Relaxed structures from a DFT study of the asymmetric 48.9° grain boundary (1 -4 0)/(-10 -2 7) (Σ51) in fcc Rh

They can include metastable forms and reference structures, such as a clean host or a free molecule. Learned potentials proposed many of the starting structures, and made any amorphous part.

A form of the boundary (Rh201), relaxed in r2SCAN:
201
Lattice="9.6897 0 -0.0003 2.9815 9.2196 -0.0018 -2.9649 0.3424 31.5918" pbc="T T T"
Rh 9.874 1.299 0.205
Rh 7.637 4.378 0.226
Rh 5.419 7.469 0.243
Rh 2.815 0.843 0.709
Rh 10.24 3.92 0.695
Rh 8.004 7.019 0.676
Rh 5.396 0.405 1.181
Rh 3.163 3.466 1.151
Rh 10.616 6.572 1.151
Rh 5.768 3.02 1.614
Rh 3.552 6.113 1.609
Rh 10.979 9.174 1.596
Rh 8.35 2.54 2.048
Rh 6.154 5.668 2.066
Rh 3.921 8.718 2.079
Rh 1.313 2.067 2.514
Rh 8.748 5.218 2.514
Rh 6.521 8.286 2.603
Rh 3.909 1.657 3.038
Rh 1.692 4.758 2.96
Rh 9.113 7.825 3.024
Rh 4.29 4.307 3.44
Rh 6.503 1.189 3.482
Rh 11.713 7.387 3.455
Rh 9.131 0.695 3.911
Rh 6.892 3.857 3.893
Rh 4.666 6.958 3.937
Rh 9.534 3.36 4.16
Rh 7.292 6.483 4.341
Rh 2.062 0.291 4.471
Rh 2.417 2.958 4.796
Rh 9.878 6.031 4.864
Rh 7.594 9.065 4.982
Rh 2.814 5.658 5.193
Rh 5.038 2.566 5.334
Rh 10.189 8.541 5.369
Rh 7.687 2.059 5.642
Rh 5.426 5.177 5.654
Rh 3.317 8.104 5.949
Rh 0.546 1.626 6.105
Rh 9.191 4.166 6.423
Rh 3.14 1.31 6.865
Rh 3.388 3.956 6.932
Rh 7.499 6.243 6.88
Rh 5.855 0.833 7.085
Rh 8.332 0.229 7.382
Rh 6.919 3.688 7.401
Rh 1.458 5.832 7.4
Rh 5.573 8.016 7.515
Rh 1.177 3.241 8.056
Rh 9.366 7.697 8.119
Rh 5.199 5.464 8.166
Rh 0.9 0.624 8.46
Rh 4.862 2.749 8.637
Rh 3.334 7.261 8.706
Rh 8.947 5.072 8.777
Rh 4.428 0.175 9.048
Rh 8.549 2.355 9.127
Rh 2.996 4.628 9.371
Rh 7.097 6.817 9.458
Rh 2.621 1.984 9.847
Rh 11.193 8.994 9.778
Rh 6.707 4.151 9.967
Rh 1.141 6.398 10.04
Rh 5.229 8.56 10.24
Rh 6.343 1.526 10.417
Rh 0.741 3.757 10.591
Rh 4.848 5.976 10.728
Rh 8.96 8.155 10.851
Rh 0.383 1.139 11.056
Rh 4.479 3.332 11.198
Rh 8.565 5.539 11.358
Rh 2.993 7.727 11.483
Rh 4.116 0.702 11.657
Rh 8.196 2.907 11.78
Rh 2.605 5.122 11.955
Rh 6.72 7.313 12.103
Rh 7.837 0.296 12.299
Rh 2.249 2.489 12.426
Rh 6.337 4.703 12.568
Rh 10.44 6.887 12.712
Rh 4.86 9.082 12.866
Rh 5.965 2.063 13.033
Rh 0.378 4.269 13.181
Rh 4.473 6.47 13.343
Rh 8.584 8.659 13.487
Rh 0.007 1.646 13.654
Rh 4.107 3.854 13.796
Rh 8.212 6.042 13.96
Rh 2.622 8.24 14.098
Rh 3.733 1.221 14.265
Rh 7.83 3.422 14.395
Rh 2.24 5.625 14.577
Rh 6.343 7.818 14.717
Rh 7.46 0.803 14.893
Rh 1.868 3 15.021
Rh 5.971 5.2 15.185
Rh 10.07 7.4 15.33
Rh 1.502 0.378 15.49
Rh 5.598 2.577 15.63
Rh 0.008 4.778 15.796
Rh 4.107 6.979 15.962
Rh 8.203 9.178 16.102
Rh -0.365 2.156 16.262
Rh 3.734 4.356 16.407
Rh 7.837 6.556 16.571
Rh 2.245 8.753 16.699
Rh 3.362 1.738 16.875
Rh 7.465 3.931 17.015
Rh 1.875 6.134 17.197
Rh 5.973 8.335 17.327
Rh 7.083 1.316 17.494
Rh 1.493 3.514 17.631
Rh 5.598 5.702 17.796
Rh 9.698 7.91 17.938
Rh 1.122 0.897 18.105
Rh 5.232 3.086 18.248
Rh 9.328 5.288 18.411
Rh 3.74 7.493 18.559
Rh 4.845 0.474 18.725
Rh -0.734 2.669 18.88
Rh 3.368 4.853 19.024
Rh 7.456 7.067 19.166
Rh 1.868 9.26 19.293
Rh 2.986 2.243 19.489
Rh 7.1 4.434 19.637
Rh 1.509 6.649 19.811
Rh 5.589 8.854 19.935
Rh 6.712 1.829 20.108
Rh 1.141 4.017 20.234
Rh 5.226 6.224 20.394
Rh 9.322 8.417 20.536
Rh 0.745 1.401 20.741
Rh 4.857 3.58 20.864
Rh 8.965 5.799 21.001
Rh 3.362 8.03 21.175
Rh 4.476 0.996 21.352
Rh 8.564 3.158 21.552
Rh 2.998 5.405 21.624
Rh 7.085 7.572 21.745
Rh -1.488 0.562 21.814
Rh 2.608 2.739 22.133
Rh 6.709 4.928 22.221
Rh 1.156 7.201 22.465
Rh 5.278 9.381 22.543
Rh 0.758 4.484 22.815
Rh 6.371 2.295 22.886
Rh 4.843 6.807 22.955
Rh 8.805 8.932 23.132
Rh 4.507 4.092 23.426
Rh 0.34 1.859 23.472
Rh 8.529 6.315 23.535
Rh 4.133 1.54 24.077
Rh 8.247 3.724 24.192
Rh 2.786 5.868 24.191
Rh 1.374 9.327 24.21
Rh 3.851 8.723 24.507
Rh 2.206 3.313 24.712
Rh 6.317 5.6 24.66
Rh 6.566 8.246 24.727
Rh 0.515 5.39 25.169
Rh 9.16 7.93 25.487
Rh 6.388 1.452 25.642
Rh 4.28 4.379 25.938
Rh 2.018 7.497 25.95
Rh -0.483 1.015 26.222
Rh 4.668 6.99 26.258
Rh 6.892 3.898 26.399
Rh 2.111 0.491 26.61
Rh -0.172 3.525 26.727
Rh 7.288 6.598 26.796
Rh 7.643 9.265 27.121
Rh 2.413 3.073 27.251
Rh 0.171 6.196 27.431
Rh 5.04 2.598 27.655
Rh 2.813 5.699 27.699
Rh 0.575 8.861 27.681
Rh -2.008 2.169 28.137
Rh 3.202 8.367 28.11
Rh 5.415 5.249 28.152
Rh 0.592 1.731 28.568
Rh 8.014 4.798 28.632
Rh 5.796 7.899 28.554
Rh 3.184 1.27 28.989
Rh 0.957 4.339 29.078
Rh 8.393 7.489 29.078
Rh 5.784 0.838 29.513
Rh 3.551 3.888 29.525
Rh 1.356 7.016 29.544
Rh -1.273 0.382 29.996
Rh 6.154 3.443 29.983
Rh 3.937 6.536 29.977
Rh -0.91 2.984 30.441
Rh 6.542 6.09 30.441
Rh 4.309 9.151 30.411
Rh 1.701 2.537 30.915
Rh -0.534 5.636 30.897
Rh 6.89 8.713 30.882
Rh 4.286 2.087 31.349
Rh 2.069 5.178 31.366
Rh -0.169 8.257 31.387
